Relaxed crystal structures

UWB2 (Pnma), relaxed in r2SCAN:
{"group": "Pnma", "cell": {"a": 5.858, "b": 5.347, "c": 6.635}, "sites": [["U", "4c", 0.0088, 0.25, 0.6654], ["W", "4c", 0.1869, 0.25, 0.1889], ["B", "8d", 0.368, 0.0797, 0.4681]]}

PaWB2 (Pnma), relaxed in r2SCAN:
{"group": "Pnma", "cell": {"a": 5.895, "b": 5.401, "c": 6.648}, "sites": [["Pa", "4c", 0.0051, 0.25, 0.6599], ["W", "4c", 0.1852, 0.25, 0.1904], ["B", "8d", 0.3681, 0.0804, 0.4673]]}

ThWB2 (Pnma), relaxed in r2SCAN:
{"group": "Pnma", "cell": {"a": 6.093, "b": 5.51, "c": 6.788}, "sites": [["Th", "4c", 0.0098, 0.25, 0.6584], ["W", "4c", 0.1828, 0.25, 0.1884], ["B", "8d", 0.3745, 0.08, 0.4654]]}

ThPaW2B4 (Pmn21), relaxed in r2SCAN:
{"group": "Pmn2_1", "cell": {"a": 5.456, "b": 5.987, "c": 6.718}, "sites": [["Th", "2a", 0, 0.7578, 0.659], ["Pa", "2a", 0, 0.2557, 0.8399], ["W", "2a", 0, 0.9346, 0.1888], ["W", "2a", 0, 0.4345, 0.31], ["B", "4b", 0.1689, 0.1233, 0.4674], ["B", "4b", 0.1704, 0.6192, 0.0348]]}

PaWBeB (P212121), relaxed in r2SCAN:
{"group": "P2_12_12_1", "cell": {"a": 5.9, "b": 5.619, "c": 6.752}, "sites": [["Pa", "4a", 0.0017, 0.2518, 0.9136], ["W", "4a", 0.1841, 0.2407, 0.4385], ["B", "4a", 0.3532, 0.0699, 0.7076], ["Be", "4a", 0.36, 0.4315, 0.7163]]}

PaWBeB (P212121), relaxed in PBEsol:
{"group": "P2_12_12_1", "cell": {"a": 5.822, "b": 5.59, "c": 6.721}, "sites": [["Pa", "4a", -0.0003, 0.2515, 0.9155], ["W", "4a", 0.1851, 0.24, 0.4376], ["B", "4a", 0.353, 0.0701, 0.7076], ["Be", "4a", 0.3582, 0.4313, 0.7165]]}
